Relaxed point defects in CdAlInO4 (P4122)

Each is one defect in a periodic cell, named by the atoms that it adds and removes. Nearby atoms may have rearranged, and its site needn't be the most stable one. Unless it was free, the lattice is the bulk crystal's, which may come from another functional.

One interstitial O atom (Al16Cd16In16O65, charge -2), loosely relaxed in r2SCAN:
113
Lattice="6.2382 6.2382 -8.6629 6.2382 -6.2382 -8.6629 -6.2382 6.2382 -8.6629" pbc="T T T"
Al 4.805 6.182 -23.8
O 6.123 4.78 -23.577
O 4.852 6.084 -21.907
O 4.821 3.437 -21.672
Al 6.228 4.784 -21.652
O 7.644 3.435 -21.632
Cd 4.632 7.791 -20.607
O 6.378 4.813 -19.743
O 2.826 5.158 -19.709
In 7.67 3.079 -19.457
O 2.76 7.797 -19.51
In 1.531 3.29 -19.248
Cd 4.678 4.667 -18.446
O 2.976 3.69 -17.709
O 1.391 6.414 -17.613
In 3.123 7.65 -17.351
In 9.335 1.291 -17.315
Al 6.288 1.365 -17.281
In 3.123 1.652 -17.306
O 7.763 2.698 -17.32
O 1.398 9.046 -17.318
O 5.196 2.769 -17.246
O 11.066 0.013 -17.085
O 4.807 0.145 -17.061
O 0.93 2.738 -17.135
O 4.86 6.392 -17.065
Cd 7.837 4.596 -16.272
Cd 1.64 4.657 -16.264
O -0.187 1.286 -15.353
O -0.109 7.613 -15.416
O 6.161 1.325 -15.347
O 9.688 -1.455 -15.168
O 9.694 1.335 -15.151
In -1.381 3.079 -15.225
In 4.876 3.167 -15.211
Al -1.406 6.21 -15.175
O 3.465 7.673 -15.17
O 3.449 -1.394 -15.14
Al 4.804 0.021 -15.148
O 3.489 1.462 -15.149
O 3.516 4.888 -15.083
Al 4.835 6.265 -15.147
In -1.415 9.314 -15.149
O 6.103 -1.418 -14.901
O -0.104 4.831 -14.93
O 6.177 4.898 -14.906
Cd 1.567 1.572 -14.14
Cd 7.847 1.654 -14.073
Cd 1.588 7.806 -14.079
O 4.795 -0.122 -13.227
O -1.384 6.125 -13.245
O 4.873 6.167 -13.216
O 4.809 -2.762 -12.985
In 3.1 -1.423 -12.982
Al 6.221 -1.412 -12.96
In 9.311 -1.398 -13.04
O -1.398 3.444 -13.041
O 1.416 3.441 -13.004
O 4.874 3.494 -13.009
O 7.656 3.516 -12.986
In -3.1 4.83 -13.009
Al 0.004 4.793 -13.024
In 3.143 4.825 -13
Al 6.265 4.871 -12.998
O 7.622 -2.747 -12.905
O 1.388 -0.123 -12.762
O 7.532 -0.048 -12.817
O 1.394 6.095 -12.768
Cd 4.646 1.604 -11.956
Cd -1.592 7.82 -11.873
O 0.1 4.806 -11.092
O 6.359 4.895 -11.071
O 6.353 -1.335 -11.048
Al 7.661 0.099 -10.899
In 1.397 3.086 -10.857
O 2.766 4.788 -10.851
O -3.445 4.882 -10.851
Al 1.408 6.2 -10.856
O 2.775 -1.424 -10.82
Al 1.415 -0.025 -10.835
O 2.77 1.384 -10.832
In 7.652 3.201 -10.812
O 2.77 7.57 -10.843
O -3.469 7.682 -10.818
O 6.37 -4.822 -10.588
O 0.1 1.371 -10.593
O 6.337 1.473 -10.611
O 0.141 7.585 -10.591
Cd 4.652 4.583 -9.788
Cd 4.677 -1.66 -9.723
Cd -1.598 4.704 -9.722
O 1.391 0.091 -8.91
O 1.377 6.262 -8.916
O -4.803 6.392 -8.906
Al 6.159 -4.905 -8.68
O 4.645 -3.554 -8.68
Al -0.005 1.416 -8.656
In 3.118 1.373 -8.668
Al 6.246 1.422 -8.683
O 1.411 2.743 -8.694
O 4.818 2.746 -8.651
O -1.401 2.797 -8.659
O 4.846 0.095 -8.437
Cd 1.548 4.586 -7.557
Cd -4.649 4.71 -7.597
O -0.095 1.437 -6.724
O 3.484 -1.429 -6.509
O 3.453 1.377 -6.508
In -1.435 3.13 -6.49
Cd 1.587 1.651 -5.353
O 1.431 -0.085 -4.092
Cd -1.552 1.615 -3.204
Al 1.454 0.081 -2.165

One interstitial O atom (Al16Cd16In16O65, charge -1, atomic moments summing to 0.9 μB), loosely relaxed in r2SCAN:
113
Lattice="6.2382 6.2382 -8.6629 6.2382 -6.2382 -8.6629 -6.2382 6.2382 -8.6629" pbc="T T T"
Al 4.847 6.226 -23.814
O 6.151 4.827 -23.58
O 4.873 6.116 -21.911
O 4.832 3.466 -21.681
O 7.648 3.448 -21.623
Al 6.239 4.799 -21.637
Cd 4.65 7.811 -20.594
O 6.343 4.808 -19.711
O 2.817 5.027 -19.632
O 2.773 7.748 -19.502
In 7.667 3.09 -19.45
In 1.493 3.244 -19.379
Cd 4.573 4.598 -18.381
O 1.406 6.412 -17.604
O 1.432 0.276 -17.543
O 2.748 3.41 -17.53
In 3.252 1.431 -17.365
O 0.609 3.127 -17.368
In 9.32 1.282 -17.306
Al 6.305 1.368 -17.296
O 7.722 2.694 -17.307
O 5.11 2.75 -17.295
Al 0.012 7.667 -17.34
In 3.129 7.663 -17.339
O 1.411 9.061 -17.32
O 4.879 0.078 -17.071
O 11.095 0.055 -17.09
O 4.843 6.348 -17.075
Cd 7.836 4.596 -16.263
Cd 1.613 4.76 -16.181
O 6.155 1.348 -15.37
O -0.131 1.388 -15.42
O -0.096 7.628 -15.409
O 9.719 -1.422 -15.175
O 3.495 1.407 -15.178
In -1.423 3.115 -15.204
In 4.844 3.134 -15.198
Al -1.411 6.235 -15.16
O 3.47 7.656 -15.167
In -1.392 9.347 -15.163
O 3.463 -1.404 -15.147
Al 4.833 -0.005 -15.141
O 9.717 1.353 -15.142
O 3.513 4.866 -15.094
Al 4.836 6.245 -15.147
O 6.127 -1.418 -14.903
O -0.126 4.841 -14.903
O 6.158 4.858 -14.913
Cd 1.593 1.56 -14.113
Cd 7.847 1.653 -14.077
Cd 1.597 7.821 -14.064
O 4.823 -0.118 -13.235
O -1.39 6.134 -13.23
O 4.869 6.147 -13.219
O 4.829 -2.765 -12.992
O 7.651 -2.745 -12.951
In 3.117 -1.424 -12.974
Al 6.244 -1.404 -12.979
In 9.345 -1.379 -13.035
O 1.418 3.438 -13.004
O -1.413 3.46 -13.019
O 4.866 3.475 -13.005
O 7.661 3.509 -12.975
In -3.106 4.845 -12.993
Al 0.001 4.798 -13.01
In 3.143 4.818 -12.991
Al 6.259 4.85 -12.999
O 7.604 -0.057 -12.806
O 1.399 6.095 -12.769
O 1.395 -0.126 -12.742
Cd 4.652 1.591 -11.93
Cd -1.563 7.844 -11.91
O 6.357 -1.317 -11.095
O 0.116 4.804 -11.094
O 6.366 4.893 -11.062
Al 7.67 0.074 -10.882
Al 1.416 6.202 -10.855
O -3.459 7.673 -10.852
O 2.779 -1.429 -10.814
Al 1.411 -0.037 -10.816
O 2.776 1.377 -10.823
In 1.414 3.079 -10.847
In 7.66 3.181 -10.815
O 2.772 4.791 -10.846
O -3.458 4.893 -10.814
O 2.763 7.579 -10.836
O 6.365 -4.817 -10.607
O 0.107 1.37 -10.584
O 6.354 1.46 -10.602
O 0.135 7.584 -10.588
Cd -1.572 4.633 -9.755
Cd 4.653 4.606 -9.772
Cd 4.717 -1.643 -9.728
O 1.396 0.084 -8.899
O 1.389 6.26 -8.914
Al 6.14 -4.814 -8.704
O 4.587 -3.535 -8.671
Al 0.001 1.391 -8.658
In 3.125 1.373 -8.665
O 1.415 2.735 -8.683
O -1.391 2.769 -8.651
O 4.831 2.754 -8.655
O 4.858 0.102 -8.424
Cd 1.577 4.578 -7.557
Cd -4.64 4.74 -7.614
O -0.099 1.405 -6.732
O 3.468 -1.398 -6.494
O 3.472 1.405 -6.505
In -1.42 3.117 -6.486
Cd 1.596 1.634 -5.381
O 1.417 -0.09 -4.097
Cd -1.584 1.606 -3.224
Al 1.433 0.079 -2.184

One interstitial Cd atom (Al16Cd17In16O64, charge +2), loosely relaxed in r2SCAN:
113
Lattice="6.2382 6.2382 -8.6629 6.2382 -6.2382 -8.6629 -6.2382 6.2382 -8.6629" pbc="T T T"
Al 4.805 6.258 -23.804
O 6.092 4.866 -23.553
O 4.785 6.115 -21.801
O 4.787 3.485 -21.67
Al 6.217 4.78 -21.674
O 7.603 3.443 -21.639
O 6.338 4.797 -19.682
In 7.721 3.034 -19.528
O 2.659 4.802 -19.541
O 2.847 7.606 -19.493
Cd 4.443 5.841 -19.297
O 6.372 1.382 -19.203
O 1.39 6.365 -17.586
Cd 5.832 4.432 -17.496
O 1.375 9.035 -17.366
Al 6.21 1.33 -17.282
Al -0.01 1.395 -17.309
In 3.087 1.367 -17.314
In 9.357 1.42 -17.263
O 1.388 2.743 -17.316
O 7.612 2.839 -17.297
In 3.041 7.713 -17.258
O 4.808 2.645 -17.246
O 4.824 0.047 -17.055
O 4.804 6.331 -17.107
O 11.067 0.118 -17.048
Cd 1.655 4.646 -16.288
Cd 1.556 10.886 -16.223
O 6.116 1.332 -15.365
O -0.11 1.392 -15.367
O -0.097 7.686 -15.428
O 9.681 -1.379 -15.168
In -1.307 3.172 -15.18
In -1.431 9.373 -15.177
O 3.437 -1.468 -15.142
Al 4.794 -0.064 -15.146
O 3.431 1.324 -15.146
O 9.738 1.463 -15.106
O 3.489 4.779 -15.119
Al 4.787 6.209 -15.115
Al -1.343 6.289 -15.141
O 3.447 7.592 -15.147
In 4.765 2.997 -15.045
O 6.122 4.78 -14.987
O 6.098 -1.448 -14.898
O -0.015 4.911 -14.908
Cd 7.822 1.578 -14.06
Cd 1.562 7.796 -14.061
Cd 1.585 1.572 -14.039
O 4.797 -0.145 -13.225
O 4.871 6.084 -13.235
O -1.323 6.219 -13.218
In 9.241 -1.483 -13.081
O 4.777 -2.807 -12.982
O 7.568 -2.813 -12.979
In 3.086 -1.436 -13.001
Al 6.18 -1.45 -12.976
O 4.864 3.438 -12.958
O 1.417 3.459 -12.958
O 7.707 3.494 -13.017
O -1.352 3.612 -13.041
Al 6.265 4.798 -12.986
Al 0.055 4.891 -12.984
In 3.14 4.8 -12.948
In -3.064 4.93 -12.949
O 7.578 -0.13 -12.759
O 1.349 -0.145 -12.728
O 1.453 6.134 -12.698
Cd -1.568 1.811 -12.108
Cd 4.622 1.543 -11.883
Cd 4.657 7.787 -11.904
Cd -1.586 7.889 -11.841
O 6.293 -1.422 -11.068
O 6.362 4.823 -11.079
O 0.126 4.838 -11.043
In 7.666 3.112 -10.86
In 7.618 -3.155 -10.812
O 2.746 -1.439 -10.832
Al 1.441 -0.028 -10.834
Al 7.576 -0.036 -10.843
O 2.727 1.368 -10.794
In 1.404 3.105 -10.817
O -3.459 4.82 -10.829
O 2.776 4.8 -10.791
Al 1.443 6.213 -10.777
O -3.487 7.618 -10.81
O 2.805 7.605 -10.759
O 0.034 1.329 -10.585
O 6.362 1.402 -10.611
Cd 4.624 -1.595 -9.727
Cd -1.59 4.616 -9.733
Cd 4.676 4.669 -9.73
O 1.333 0.029 -8.878
O -4.867 6.323 -8.897
O 1.409 6.357 -8.852
Al 6.219 1.437 -8.686
O 1.374 2.72 -8.668
O 4.805 2.768 -8.671
O 4.827 -3.467 -8.636
Al -0.023 1.434 -8.627
In 3.112 1.396 -8.647
O -1.433 2.738 -8.628
O 4.844 0.121 -8.419
Cd 1.548 4.618 -7.582
Cd 1.821 -1.577 -7.36
O -0.139 1.343 -6.733
O 3.463 1.413 -6.505
In -1.434 3.078 -6.461
O 3.613 -1.356 -6.423
Cd 1.578 1.581 -5.42
O 1.396 -0.114 -4.093
Al 1.403 -0.018 -2.151
O 0.094 1.365 -1.901

One interstitial Al atom (Al17Cd16In16O64, charge +3), loosely relaxed in r2SCAN:
113
Lattice="6.2382 6.2382 -8.6629 6.2382 -6.2382 -8.6629 -6.2382 6.2382 -8.6629" pbc="T T T"
Al 4.777 6.281 -23.836
O 6.047 4.876 -23.626
O 4.747 6.163 -21.926
O 4.749 3.47 -21.696
O 7.556 3.498 -21.715
Al 6.148 4.854 -21.7
Cd 4.611 7.825 -20.536
O 6.245 4.883 -19.79
O 9.079 1.549 -19.472
In 7.514 3.154 -19.549
O 2.758 4.823 -19.493
O 2.76 7.555 -19.371
Cd 4.638 4.63 -18.373
O 7.643 2.803 -17.375
O 1.269 6.165 -17.421
In 3.173 1.396 -17.304
Al 6.254 1.415 -17.328
Al 0.057 1.463 -17.297
In 9.317 1.47 -17.309
O 1.471 2.801 -17.3
O 4.867 2.764 -17.273
O 1.424 8.942 -17.269
In 3.11 7.577 -17.232
O 4.876 0.105 -17.078
O 11.057 0.263 -17.116
O 4.846 6.313 -17.029
Cd 1.539 10.876 -16.246
Cd 1.949 4.449 -15.994
O -0.142 4.826 -15.475
O 6.193 1.331 -15.391
O -0.133 1.45 -15.406
O -0.176 7.648 -15.415
O 3.459 -1.429 -15.196
O 9.642 -1.355 -15.169
Al 4.824 -0.014 -15.183
O 9.675 1.471 -15.185
Al -1.455 6.263 -15.17
In -1.494 9.378 -15.179
O 3.502 1.41 -15.145
In -1.434 3.124 -15.081
In 4.972 3.062 -15.091
Al 4.937 6.201 -15.116
O 3.48 7.584 -15.083
O 6.097 -1.453 -14.965
O 3.675 4.796 -15.015
O 6.255 4.803 -14.869
Cd 1.595 1.638 -14.093
Cd 1.535 7.82 -14.08
Cd 7.829 1.53 -13.986
O 4.819 -0.154 -13.25
O -1.246 6.077 -13.305
O 4.955 6.053 -13.213
Al 6.203 -1.44 -13.142
In 2.981 -1.332 -13.117
In 9.304 -1.403 -12.992
O -1.309 3.5 -12.974
O 1.423 3.551 -13.037
O 7.556 -2.761 -12.94
O 4.795 -2.73 -12.883
O 4.924 3.416 -12.936
O 7.734 3.419 -12.914
In -3.069 4.823 -12.944
In 3.22 4.795 -12.898
Al 6.333 4.763 -12.95
O 1.283 -0.059 -12.808
Al 0.054 4.838 -12.811
O 1.459 6.13 -12.715
O 7.483 -0.186 -12.625
Cd 4.722 7.679 -11.962
Cd -1.57 7.8 -11.966
Cd 4.69 1.523 -11.863
O 2.62 -1.359 -10.952
O 6.405 4.829 -11.014
O 0.156 4.854 -10.986
Al 1.331 0.033 -10.875
O 2.74 1.411 -10.878
In 7.737 -3.155 -10.823
In 1.44 3.12 -10.812
In 7.695 3.092 -10.771
O -3.421 4.808 -10.789
O 2.807 4.863 -10.791
Al 1.461 6.266 -10.804
O -3.416 7.617 -10.802
Al 7.647 -0.037 -10.738
Cd 4.356 -2.423 -10.587
O 0.082 1.434 -10.586
O 0.117 7.626 -10.606
O 6.375 -4.801 -10.549
O 6.331 -1.469 -10.486
O 6.381 1.368 -10.507
Cd -1.568 4.603 -9.671
Cd 4.694 4.698 -9.692
O 1.363 0.104 -8.946
O -4.825 6.376 -8.874
O 1.424 6.384 -8.918
Al 5.964 -1.33 -8.682
Al -0.009 1.413 -8.656
In 3.094 1.365 -8.724
O 1.403 2.748 -8.674
O 4.791 2.759 -8.671
O 5.046 -3.096 -8.647
Al 6.206 1.491 -8.631
O -1.434 2.719 -8.62
O 4.829 0.038 -8.508
Cd 1.567 4.64 -7.65
Cd 1.656 -1.569 -7.608
O -0.094 1.395 -6.711
O 3.44 1.373 -6.551
In -1.457 3.071 -6.481
O 3.48 -1.392 -6.42
Cd 1.599 1.569 -5.388
O 1.462 -0.126 -4.038
Al 1.461 -0.02 -2.125

One interstitial In atom (Al16Cd16In17O64, charge +3), loosely relaxed in r2SCAN:
113
Lattice="6.2382 6.2382 -8.6629 6.2382 -6.2382 -8.6629 -6.2382 6.2382 -8.6629" pbc="T T T"
Al 4.801 6.263 -23.804
O 6.083 4.867 -23.564
O 4.78 6.11 -21.791
O 4.776 3.497 -21.672
Al 6.198 4.771 -21.7
O 7.58 3.444 -21.647
In 7.748 3.016 -19.559
O 2.62 4.792 -19.562
O 6.32 4.753 -19.568
O 2.842 7.603 -19.513
Cd 4.411 5.819 -19.344
O 6.385 1.393 -19.192
O 1.38 6.361 -17.606
O 7.657 0.155 -17.49
In 5.952 4.482 -17.444
O 1.369 9.034 -17.381
Al -0.007 1.401 -17.31
In 3.078 1.41 -17.336
Al 6.211 1.357 -17.285
O 1.38 2.758 -17.33
O 4.83 2.766 -17.272
O 7.567 2.924 -17.306
In 3.027 7.702 -17.288
In 9.372 1.436 -17.248
O 4.808 0.109 -17.086
O 4.802 6.251 -17.147
O 11.073 0.127 -17.042
Cd 1.657 4.654 -16.297
Cd 1.541 10.889 -16.247
O -0.099 1.387 -15.36
O 6.097 1.359 -15.381
O -0.089 7.696 -15.43
O 3.428 -1.46 -15.17
O 9.678 -1.376 -15.181
Al 4.78 -0.055 -15.17
O 3.41 1.336 -15.173
In -1.26 3.171 -15.157
O 6.083 4.75 -15.155
O 3.441 7.573 -15.179
In -1.438 9.371 -15.181
O 9.739 1.482 -15.101
O 3.471 4.777 -15.09
Al 4.76 6.201 -15.121
Al -1.305 6.296 -15.123
In 4.733 2.993 -15.021
O 6.079 -1.44 -14.931
O 0.024 4.919 -14.88
Cd 7.81 1.582 -14.065
Cd 1.565 7.781 -14.065
Cd 1.579 1.555 -14.014
O 4.907 6.063 -13.258
O 4.773 -0.137 -13.25
O -1.288 6.232 -13.194
In 9.218 -1.48 -13.102
O 7.71 3.525 -13.052
O 4.756 -2.811 -13.011
O 7.544 -2.813 -13.005
In 3.072 -1.437 -13.023
Al 6.16 -1.446 -13.002
O -1.327 3.624 -13.016
Al 0.081 4.896 -12.96
O 1.439 3.447 -12.928
O 4.887 3.443 -12.949
In 3.151 4.796 -12.923
Al 6.273 4.796 -12.935
In -3.028 4.954 -12.909
O 7.556 -0.129 -12.781
O 1.312 -0.171 -12.699
O 1.481 6.138 -12.671
Cd -1.548 1.816 -12.097
Cd 4.613 1.532 -11.876
Cd 4.665 7.782 -11.926
Cd -1.575 7.908 -11.834
O 6.265 -1.419 -11.095
O 6.371 4.823 -11.06
O 0.145 4.838 -11.011
O 2.744 -1.449 -10.853
Al 7.551 -0.039 -10.864
In 7.675 3.105 -10.876
In 7.587 -3.157 -10.833
Al 1.443 -0.044 -10.822
O 2.727 1.339 -10.761
In 1.411 3.092 -10.795
O -3.457 4.821 -10.814
O 2.785 4.794 -10.763
Al 1.456 6.211 -10.755
O -3.488 7.631 -10.82
O 2.828 7.601 -10.738
O 0.045 1.303 -10.568
O 6.357 1.408 -10.621
Cd 4.616 -1.596 -9.727
Cd -1.586 4.622 -9.715
Cd 4.687 4.665 -9.703
O -4.863 6.339 -8.899
O 1.298 -0.057 -8.848
Al 6.216 1.438 -8.692
O 4.798 2.755 -8.67
O 4.827 -3.456 -8.618
Al -0.028 1.422 -8.634
In 3.115 1.37 -8.624
O -1.441 2.707 -8.648
O 1.379 2.686 -8.65
O 4.85 0.112 -8.408
Cd 1.546 4.615 -7.595
Cd 1.889 -1.62 -7.225
O -0.168 1.321 -6.754
O 3.467 1.402 -6.489
In -1.446 3.076 -6.482
O 3.687 -1.35 -6.378
Cd 1.555 1.574 -5.439
O 1.402 -0.118 -4.098
Al 1.407 -0.01 -2.142
O 0.083 1.362 -1.907

One interstitial In atom (Al16Cd16In17O64, charge +1), loosely relaxed in r2SCAN:
113
Lattice="6.2382 6.2382 -8.6629 6.2382 -6.2382 -8.6629 -6.2382 6.2382 -8.6629" pbc="T T T"
Al 4.794 6.247 -23.848
O 6.104 4.89 -23.56
O 4.847 6.228 -21.863
O 4.82 3.524 -21.656
O 7.657 3.491 -21.674
Al 6.253 4.788 -21.65
In 3.11 4.88 -21.637
Cd 4.353 7.923 -20.352
O 6.358 4.843 -19.74
In 7.685 3.13 -19.522
O 2.74 4.907 -19.47
O 2.573 7.695 -19.397
Cd 4.652 4.664 -18.426
O 1.43 0.189 -17.586
In 3.254 1.366 -17.469
O 1.31 6.386 -17.544
Al 6.315 1.409 -17.373
In 9.388 1.419 -17.382
O 4.909 2.767 -17.378
O 7.698 2.78 -17.372
O 1.478 2.878 -17.28
In 3.053 7.739 -17.287
O 1.32 9.067 -17.314
O 4.945 0.084 -17.146
O 11.128 0.137 -17.083
O 4.786 6.393 -17.127
In 1.548 4.826 -16.309
O 6.224 1.381 -15.462
O -0.087 1.454 -15.394
O -0.145 7.667 -15.401
O 3.632 1.374 -15.284
O 3.504 -1.396 -15.212
Al 4.902 -0.013 -15.212
O 9.726 1.428 -15.207
In 4.961 3.123 -15.225
In -1.498 3.186 -15.242
O 3.402 4.82 -15.245
Al -1.457 6.295 -15.165
Al 4.824 6.28 -15.213
O 3.454 7.661 -15.179
In -1.442 9.398 -15.15
O 9.702 -1.352 -15.129
O -0.082 4.876 -14.98
O 6.126 4.891 -14.971
O 6.162 -1.397 -14.935
Cd 1.901 2.436 -14.948
Cd 7.861 1.624 -14.079
Cd 1.576 7.871 -14.091
O 4.87 -0.084 -13.283
O -1.384 6.121 -13.257
O 4.845 6.166 -13.305
In 3.143 -1.369 -13.052
Cd 0.267 1.574 -13.112
O 4.844 3.502 -13.072
O 4.844 -2.738 -13.032
O 7.652 -2.722 -12.992
Al 6.24 -1.39 -13.016
O -1.368 3.434 -13.039
O 1.413 3.495 -13.023
O 7.625 3.506 -12.991
Al 0.014 4.881 -13.009
In 3.162 4.878 -13.015
Al 6.238 4.873 -13.038
O 1.419 -0.14 -12.753
O 1.413 6.144 -12.798
O 7.621 -0.064 -12.741
Cd 4.584 1.618 -11.978
Cd -1.552 7.853 -11.951
O 6.328 -1.37 -11.082
O 0.133 4.859 -11.115
O 6.304 4.928 -11.106
In 7.668 -3.072 -10.854
O 2.783 -1.388 -10.865
O 2.796 4.864 -10.881
Al 1.449 6.266 -10.872
O -3.46 7.68 -10.888
O 2.804 7.657 -10.874
Al 1.442 -0.027 -10.822
Al 7.557 0.04 -10.84
O 2.739 1.429 -10.819
In 1.462 3.19 -10.768
In 7.519 3.188 -10.816
O -3.505 4.853 -10.844
O 0.081 1.434 -10.674
O 6.373 -4.777 -10.59
O 6.244 1.426 -10.568
O 0.151 7.64 -10.632
Cd 4.629 -1.549 -9.765
Cd -1.587 4.652 -9.812
Cd 4.637 4.677 -9.744
O 1.456 6.348 -8.963
O 1.344 0.138 -8.942
Al 6.246 -4.801 -8.7
O 4.872 -3.447 -8.691
Al -0.038 1.438 -8.695
In 3.078 1.428 -8.651
Al 6.151 1.486 -8.66
O -1.434 2.781 -8.708
O 1.367 2.787 -8.671
O 4.768 2.812 -8.637
O 4.801 0.139 -8.411
Cd 1.597 -1.571 -7.632
Cd -4.66 4.732 -7.564
Cd 1.612 4.685 -7.595
O -0.126 1.42 -6.785
O 3.453 -1.357 -6.492
O 3.447 1.444 -6.49
In -1.401 3.142 -6.522
Cd 1.554 1.638 -5.425
In 3.101 -1.385 -4.333
O 1.387 -0.074 -4.114
Cd -1.556 1.626 -3.289
Al 1.408 0.047 -2.202

One interstitial In atom (Al16Cd16In17O64, charge +2, atomic moments summing to 0.7 μB), loosely relaxed in r2SCAN:
113
Lattice="6.2382 6.2382 -8.6629 6.2382 -6.2382 -8.6629 -6.2382 6.2382 -8.6629" pbc="T T T"
Al 4.792 6.248 -23.844
O 6.103 4.893 -23.558
O 4.842 6.23 -21.858
O 4.817 3.524 -21.655
O 7.66 3.495 -21.675
Al 6.254 4.787 -21.649
In 3.11 4.878 -21.636
Cd 4.342 7.922 -20.338
O 6.362 4.845 -19.742
In 7.688 3.13 -19.525
O 2.739 4.908 -19.464
O 2.564 7.7 -19.39
Cd 4.659 4.666 -18.432
O 1.436 0.208 -17.579
O 1.315 6.4 -17.551
In 3.269 1.363 -17.473
Al 6.318 1.409 -17.377
In 9.393 1.423 -17.383
O 4.909 2.77 -17.379
O 7.701 2.781 -17.374
In 3.055 7.759 -17.283
O 1.319 9.072 -17.316
O 1.49 2.895 -17.246
O 4.949 0.083 -17.148
O 11.129 0.141 -17.077
O 4.776 6.392 -17.124
In 1.545 4.831 -16.318
O 6.228 1.376 -15.466
O -0.083 1.468 -15.387
O -0.143 7.664 -15.402
O 3.634 1.379 -15.29
O 3.502 -1.393 -15.214
Al 4.905 -0.017 -15.215
O 9.72 1.423 -15.209
In 4.975 3.111 -15.229
O 3.368 4.784 -15.242
Al -1.457 6.298 -15.169
Al 4.821 6.285 -15.216
O 3.447 7.652 -15.178
O 9.702 -1.351 -15.127
In -1.439 9.399 -15.15
O -0.071 4.854 -14.986
O 6.112 4.89 -14.977
O 6.162 -1.4 -14.937
Cd 1.897 2.398 -14.92
Cd 7.86 1.621 -14.079
Cd 1.573 7.873 -14.085
O 4.871 -0.085 -13.286
O -1.383 6.107 -13.266
O 4.838 6.162 -13.31
In 3.144 -1.369 -13.055
Cd 0.257 1.574 -13.103
O 4.836 3.499 -13.079
O 4.843 -2.739 -13.035
O 7.655 -2.722 -12.992
Al 6.241 -1.392 -13.018
O -1.367 3.424 -13.043
O 1.419 3.491 -13.04
O 7.627 3.507 -12.993
Al 0.014 4.87 -13.006
In 3.165 4.877 -13.006
Al 6.236 4.872 -13.038
O 1.425 -0.137 -12.758
O 1.417 6.131 -12.803
O 7.625 -0.066 -12.748
Cd 4.587 1.613 -11.976
Cd -1.546 7.849 -11.962
O 6.331 -1.372 -11.08
O 0.14 4.847 -11.116
O 6.299 4.934 -11.104
In 7.671 -3.066 -10.855
O 2.782 -1.385 -10.87
Al 7.554 0.043 -10.851
O 2.797 4.858 -10.88
Al 1.45 6.266 -10.875
O -3.457 7.688 -10.885
O 2.808 7.654 -10.875
Al 1.444 -0.025 -10.823
O 2.741 1.431 -10.819
In 1.464 3.183 -10.763
In 7.514 3.196 -10.815
O -3.501 4.856 -10.846
O 0.078 1.438 -10.68
O 6.381 -4.765 -10.582
O 6.246 1.429 -10.567
O 0.153 7.64 -10.637
Cd 4.626 -1.546 -9.772
Cd -1.582 4.649 -9.809
Cd 4.639 4.681 -9.735
O 1.461 6.349 -8.967
O 1.343 0.139 -8.943
Al 6.241 -4.796 -8.694
O 4.874 -3.438 -8.688
Al -0.04 1.439 -8.695
In 3.076 1.429 -8.65
Al 6.144 1.499 -8.662
O -1.434 2.782 -8.71
O 1.368 2.787 -8.667
O 4.758 2.817 -8.634
O 4.803 0.14 -8.411
Cd 1.592 -1.57 -7.636
Cd -4.663 4.736 -7.564
Cd 1.611 4.685 -7.593
O -0.128 1.421 -6.785
In 4.725 -3.063 -6.578
O 3.453 -1.356 -6.489
O 3.446 1.443 -6.489
In -1.405 3.142 -6.525
Cd 1.553 1.644 -5.43
In 3.1 -1.387 -4.33
O 1.384 -0.07 -4.115
Cd -1.55 1.627 -3.29
Al 1.41 0.051 -2.2
